Relaxed structures from a DFT study of Cl at the Σ9 (114)[1-10] symmetric tilt grain boundary in fcc Ir

They can include metastable forms and reference structures, such as a clean host or a free molecule. Learned potentials proposed many of the starting structures, and made any amorphous part.

A slab (ClIr199), relaxed in r2SCAN with the first 36 atoms held:
200
Lattice="10.8752 0 0 5.4376 11.5349 0 0 0 35.73" pbc="T T F"
Ir 2.04 4.224 15.573
Ir 4.759 4.224 15.573
Ir 7.477 4.224 15.573
Ir 10.196 4.224 15.573
Ir 6.118 8.422 16.151
Ir 8.837 8.422 16.151
Ir 11.555 8.422 16.151
Ir 14.274 8.422 16.151
Ir 2.04 1.862 16.715
Ir 4.759 1.862 16.715
Ir 7.477 1.862 16.715
Ir 10.196 1.862 16.715
Ir 4.759 6.303 17.214
Ir 7.477 6.303 17.214
Ir 10.196 6.303 17.214
Ir 12.915 6.303 17.214
Ir 4.759 9.906 17.844
Ir 7.477 9.906 17.844
Ir 10.196 9.906 17.844
Ir 12.915 9.906 17.844
Ir 3.399 4.138 17.882
Ir 6.118 4.138 17.882
Ir 8.837 4.138 17.882
Ir 11.555 4.138 17.882
Ir 0.68 0.536 18.513
Ir 3.399 0.536 18.513
Ir 6.118 0.536 18.513
Ir 8.837 0.536 18.513
Ir 6.118 7.629 19.012
Ir 8.837 7.629 19.012
Ir 11.555 7.629 19.012
Ir 14.274 7.629 19.012
Ir 2.04 2.655 19.575
Ir 4.759 2.655 19.575
Ir 7.477 2.655 19.575
Ir 10.196 2.655 19.575
Ir 3.401 1.842 6.499
Ir 6.12 1.842 6.499
Ir 8.838 1.842 6.499
Ir 11.557 1.842 6.499
Ir 7.479 11.047 7.016
Ir 10.198 11.047 7.016
Ir 12.917 11.047 7.016
Ir 15.636 11.046 7.016
Ir 2.041 4.011 7.608
Ir 4.76 4.011 7.608
Ir 7.479 4.011 7.608
Ir 10.198 4.011 7.608
Ir 6.119 8.862 7.997
Ir 8.838 8.862 7.997
Ir 11.557 8.862 7.997
Ir 14.276 8.862 7.997
Ir 2.041 1.547 8.662
Ir 4.759 1.547 8.662
Ir 7.478 1.547 8.662
Ir 10.197 1.547 8.662
Ir 3.401 6.06 8.78
Ir 6.12 6.06 8.78
Ir 8.839 6.06 8.78
Ir 11.558 6.06 8.78
Ir 7.479 10.556 9.517
Ir 10.198 10.556 9.517
Ir 12.916 10.556 9.517
Ir 15.635 10.556 9.517
Ir 3.4 3.507 9.859
Ir 6.119 3.507 9.859
Ir 8.838 3.507 9.859
Ir 11.556 3.507 9.859
Ir 4.759 7.958 10.163
Ir 7.477 7.958 10.163
Ir 10.196 7.958 10.163
Ir 12.915 7.958 10.163
Ir 0.681 0.902 10.874
Ir 3.4 0.902 10.874
Ir 6.119 0.902 10.874
Ir 8.838 0.902 10.874
Ir 4.759 5.462 11.094
Ir 7.478 5.462 11.094
Ir 10.197 5.462 11.094
Ir 12.915 5.462 11.094
Ir 6.119 9.915 11.723
Ir 8.837 9.915 11.723
Ir 11.556 9.915 11.723
Ir 14.275 9.915 11.723
Ir 2.041 2.855 12.109
Ir 4.759 2.855 12.109
Ir 7.478 2.855 12.108
Ir 10.197 2.856 12.109
Ir 6.119 7.391 12.469
Ir 8.838 7.391 12.469
Ir 11.556 7.39 12.469
Ir 14.275 7.391 12.469
Ir 2.041 0.29 13.167
Ir 4.76 0.29 13.168
Ir 7.478 0.29 13.168
Ir 10.197 0.29 13.168
Ir 3.399 4.801 13.339
Ir 6.118 4.801 13.339
Ir 8.837 4.801 13.339
Ir 11.555 4.801 13.339
Ir 4.759 9.324 14.005
Ir 7.478 9.324 14.005
Ir 10.197 9.324 14.005
Ir 12.915 9.324 14.005
Ir 3.4 2.228 14.401
Ir 6.118 2.228 14.401
Ir 8.837 2.228 14.401
Ir 11.556 2.228 14.401
Ir 4.759 6.699 14.642
Ir 7.478 6.699 14.641
Ir 10.197 6.699 14.642
Ir 12.915 6.699 14.642
Ir 6.117 11.207 15.569
Ir 8.836 11.209 15.564
Ir 11.554 11.208 15.568
Ir 14.275 11.21 15.566
Ir 4.758 5.443 20.151
Ir 7.477 5.442 20.164
Ir 10.194 5.44 20.153
Ir 12.913 5.436 20.154
Ir 6.123 9.987 20.155
Ir 8.836 9.988 20.154
Ir 11.548 9.987 20.161
Ir 14.283 9.989 20.157
Ir 0.684 0.929 21.087
Ir 3.395 0.93 21.088
Ir 6.117 0.931 21.083
Ir 8.841 0.931 21.083
Ir 4.763 7.988 21.325
Ir 7.478 7.993 21.333
Ir 10.195 7.991 21.326
Ir 12.912 7.995 21.329
Ir 3.398 3.552 21.723
Ir 6.119 3.557 21.71
Ir 8.834 3.557 21.717
Ir 11.555 3.554 21.722
Ir 7.479 10.566 22.393
Ir 10.2 10.57 22.382
Ir 12.922 10.565 22.377
Ir 15.634 10.565 22.381
Ir 6.114 6.047 22.562
Ir 3.397 6.055 22.553
Ir 8.844 6.051 22.561
Ir 11.556 6.059 22.558
Ir 2.035 1.613 23.282
Ir 4.755 1.624 23.252
Ir 7.476 1.615 23.256
Ir 10.197 1.625 23.252
Ir 6.125 8.631 23.622
Ir 8.832 8.626 23.612
Ir 11.55 8.641 23.629
Ir 14.277 8.626 23.616
Ir 2.038 4.15 23.999
Ir 4.758 4.146 23.996
Ir 7.474 4.147 23.998
Ir 10.201 4.149 23.998
Ir 14.276 11.23 24.611
Ir 6.137 11.236 24.656
Ir 8.818 11.235 24.657
Ir 11.532 11.238 24.65
Ir 4.761 6.677 24.843
Ir 12.913 6.677 24.843
Ir 7.481 6.663 24.853
Ir 10.191 6.677 24.858
Ir 6.118 2.196 25.538
Ir 3.385 2.192 25.552
Ir 8.848 2.176 25.551
Ir 11.579 2.15 25.589
Ir 4.778 9.289 25.871
Ir 7.48 9.296 25.885
Ir 10.169 9.28 25.873
Ir 12.913 9.275 25.862
Ir 3.401 4.808 26.196
Ir 6.123 4.789 26.201
Ir 8.841 4.759 26.192
Ir 11.556 4.79 26.207
Ir 4.803 0.333 26.945
Ir 7.505 0.281 26.95
Ir 10.188 0.265 26.91
Ir 6.116 7.294 27.051
Ir 8.835 7.321 27.066
Ir 11.557 7.319 27.056
Ir 14.273 7.322 27.052
Ir 4.752 3.12 27.699
Ir 7.484 3.086 27.718
Ir 10.221 3.082 27.708
Ir 2.041 3.169 27.712
Ir 6.079 9.682 28.137
Ir 11.595 9.744 28.124
Ir 14.279 9.783 28.122
Ir 8.805 9.697 28.183
Ir 3.411 5.305 28.704
Ir 6.128 5.257 28.705
Ir 8.833 5.262 28.688
Ir 11.547 5.3 28.717
Cl 3.482 0.391 28.969
Ir 4.751 7.61 29.225
Ir 7.47 7.58 29.231
Ir 10.2 7.591 29.224
Ir 12.917 7.583 29.234
